Relaxed crystal structures

SmB3O6 (C2/c), relaxed in PBE0:
{"group": "C2/c", "cell": {"a": 9.748, "b": 8.065, "c": 6.303, "beta": 126.7}, "sites": [["Sm", "4e", 0, 0.2031, 0.25], ["B", "4e", 0, 0.7779, 0.25], ["B", "8f", 0.2269, 0.4342, 0.0876], ["O", "8f", 0.1041, 0.1133, 0.7088], ["O", "8f", 0.1016, 0.3148, 0.9942], ["O", "8f", 0.2038, 0.41, 0.506]]}

TaBO4 (I41/a), relaxed in PBE0:
{"group": "I4_1/a", "origin": 2, "cell": {"a": 4.381, "c": 10.081}, "sites": [["Ta", "4b", 0, 0.25, 0.625], ["B", "4a", 0, 0.25, 0.125], ["O", "16f", 0.1532, -0.0045, 0.1978]]}

Lu5B3O12 (P63/m), relaxed in PBE0:
{"group": "P6_3/m", "cell": {"a": 8.836, "c": 6.562}, "sites": [["Lu", "4f", "1/3", "2/3", -0.0006], ["Lu", "6h", 0.2718, 0.996, 0.25], ["B", "6h", 0.3838, 0.3565, 0.25], ["O", "6h", 0.3209, 0.4817, 0.25], ["O", "6h", 0.579, 0.4541, 0.25], ["O", "12i", 0.3272, 0.2399, 0.0728]]}

Hg3(BO3)2 (R-3c), relaxed in PBE0:
{"group": "R-3c", "cell": {"a": 8.919, "c": 14.505}, "sites": [["Hg", "18e", 0.3599, 0, 0.25], ["B", "12c", 0, 0, 0.1056], ["O", "36f", 0.1772, 0.0776, 0.1058]]}

Lu4B2O9 (Cm), relaxed in PBE0:
{"group": "Cm", "cell": {"a": 6.338, "b": 11.05, "c": 14.577, "beta": 89.87}, "sites": [["Lu", "2a", 0.333, 0, 0], ["Lu", "4b", 0.3347, 0.3303, -0.0015], ["Lu", "2a", 0.3355, 0, 0.2938], ["Lu", "4b", 0.3279, 0.3316, 0.3064], ["Lu", "2a", -0.0071, 0, 0.5033], ["Lu", "4b", -0.0006, 0.3283, 0.5068], ["Lu", "2a", 0.3396, 0, 0.6928], ["Lu", "4b", 0.3381, 0.3323, 0.6979], ["B", "2a", 0.7583, 0, 0.1475], ["B", "4b", 0.1191, 0.1239, 0.1495], ["B", "2a", 0.9181, 0, 0.8464], ["B", "4b", 0.5463, 0.1201, 0.8457], ["O", "2a", 0.6494, 0, 0.0582], ["O", "4b", 0.1791, 0.1755, 0.0615], ["O", "2a", 0.2195, 0, 0.149], ["O", "4b", 0.8876, 0.1116, 0.1468], ["O", "2a", 0.6486, 0, 0.2327], ["O", "4b", 0.1723, 0.1808, 0.2338], ["O", "2a", 0.0137, 0, 0.3575], ["O", "4b", -0.0135, 0.3421, 0.3629], ["O", "2a", 0.3339, 0, 0.5301], ["O", "4b", 0.3309, 0.3354, 0.4746], ["O", "2a", 0.7105, 0, 0.6262], ["O", "4b", 0.6492, 0.31, 0.6185], ["O", "2a", 0.0376, 0, 0.7602], ["O", "4b", 0.487, 0.1698, 0.7566], ["O", "2a", 0.4477, 0, 0.8476], ["O", "4b", 0.7826, 0.1103, 0.8432], ["O", "2a", 0.0206, 0, 0.9336], ["O", "4b", 0.4942, 0.1789, 0.9294]]}
